Relaxed crystal structures

ZrMnSi (Pnma), relaxed in PBEsol:
{"group": "Pnma", "cell": {"a": 6.521, "b": 3.671, "c": 7.542}, "sites": [["Zr", "4c", 0.0254, 0.25, 0.1808], ["Mn", "4c", 0.1411, 0.25, 0.5646], ["Si", "4c", 0.275, 0.25, 0.8788]]}
